Relaxed surfaces of SrCaH2Mn2Bi2 (P3m1)

Miller indices refer to the conventional cell with roughly a = 4.6 Å, c = 10.2 Å. A slab's termination, or an adsorbate's site, needn't be the most stable one. Unless it was free, the lattice is the bulk crystal's, which may come from another functional.

A (01-12) slab (8 Bi, 4 Ca, 8 H, 8 Mn and 4 Sr atoms, net moment 0.1 μB), relaxed in r2SCAN with the first 16 atoms held:
32
Lattice="4.6386 0 0 0 12.6545 0 0 0 25.9217" pbc="T T F"
H 2.319 0.266 10.782
H 0 6.49 10.916
Bi 0 10.279 11.275
Bi 2.319 3.832 11.388
Ca 0 1.367 11.702
Sr 2.319 7.654 11.707
Mn 2.319 11.588 11.93
Mn 0 5.12 12.058
H 0 2.805 13.863
H 2.319 9.03 13.998
Bi 2.319 0.164 14.357
Bi 0 6.372 14.47
Ca 2.319 3.906 14.783
Sr 0 10.193 14.789
Mn 0 1.473 15.011
Mn 2.319 7.66 15.14
H 2.319 4.264 8.03
H 0 10.782 8.023
Bi 2.319 7.86 8.121
Bi 0 1.378 8.224
Sr 0 5.265 8.665
Mn 0 9.176 8.677
Ca 2.319 11.659 8.746
Mn 2.319 2.686 8.777
Bi 0 2.763 17.515
Bi 2.319 8.963 17.625
Sr 2.319 0.051 17.739
Ca 0 6.408 17.668
Mn 2.319 4.025 18.195
Mn 0 10.238 18.331
H 2.319 5.707 18.577
H 0 11.9 18.83

A (01-13) slab (20 Bi, 10 Ca, 20 H, 20 Mn and 10 Sr atoms), relaxed in r2SCAN with the first 28 atoms held:
80
Lattice="9.2356 0 0 2.1936 15.4739 0 0 0 28.2878" pbc="T T F"
Bi 4.615 0.602 12.023
Bi 9.233 0.602 12.023
Ca 2.245 12.368 12.38
Ca 6.863 12.368 12.38
Mn 2.259 8.609 12.763
Mn 6.877 8.609 12.763
H 4.479 13.541 12.993
H 9.096 13.541 12.993
Bi 4.557 10.002 13.165
Bi 9.174 10.002 13.165
Sr 4.583 6.201 13.612
Sr 9.201 6.201 13.612
H 2.25 7.479 14.143
H 6.868 7.479 14.143
Mn 4.607 2.304 14.173
Mn 9.225 2.304 14.173
Bi 2.286 3.713 14.555
Bi 6.903 3.713 14.555
Ca 2.34 0.006 14.911
Ca 6.958 0.006 14.911
Mn 4.547 11.72 15.295
Mn 9.165 11.72 15.295
H 4.573 1.179 15.525
H 9.191 1.179 15.525
Bi 2.227 13.114 15.696
Bi 6.845 13.114 15.696
Sr 2.253 9.312 16.143
Sr 6.871 9.312 16.143
Mn 2.309 2.25 7.525
Mn 6.927 2.25 7.525
H 2.327 0.477 7.598
H 6.945 0.477 7.598
Bi 4.616 3.441 8.227
Bi 9.234 3.441 8.227
Sr 2.205 15.408 8.688
Sr 6.823 15.408 8.688
Mn 2.218 11.533 8.849
Mn 6.836 11.533 8.849
H 2.256 9.825 9.043
H 6.874 9.825 9.043
Bi 4.525 12.821 9.454
Bi 9.143 12.821 9.454
Ca 4.551 9.214 10.037
Ca 9.168 9.214 10.037
Mn 4.581 5.487 10.102
Mn 9.199 5.487 10.102
Bi 2.261 6.92 10.534
Bi 6.879 6.92 10.534
Sr 2.285 3.232 11.179
Sr 6.903 3.232 11.179
H 4.579 4.441 11.566
H 9.197 4.441 11.566
Mn 4.512 14.633 11.622
Mn 9.13 14.633 11.622
H 4.545 10.536 16.598
H 9.163 10.536 16.598
Mn 2.249 5.287 16.809
Mn 6.867 5.287 16.809
Bi 4.544 6.808 16.967
Bi 9.162 6.808 16.967
Ca 4.681 2.708 17.334
Ca 9.298 2.708 17.334
Mn 2.241 14.764 18.056
Mn 6.859 14.764 18.056
Bi 2.355 0.737 18.281
Bi 6.973 0.737 18.281
H 2.149 4.507 18.394
H 6.766 4.507 18.394
Sr 4.553 12.275 18.65
Sr 9.17 12.275 18.65
H 2.242 13.346 19.09
H 6.86 13.346 19.09
Mn 4.546 8.557 19.275
Mn 9.164 8.557 19.275
Ca 2.233 6.575 19.601
Ca 6.85 6.575 19.601
Bi 2.236 9.901 19.674
Bi 6.853 9.901 19.674
H 4.542 6.998 20.266
H 9.16 6.998 20.266
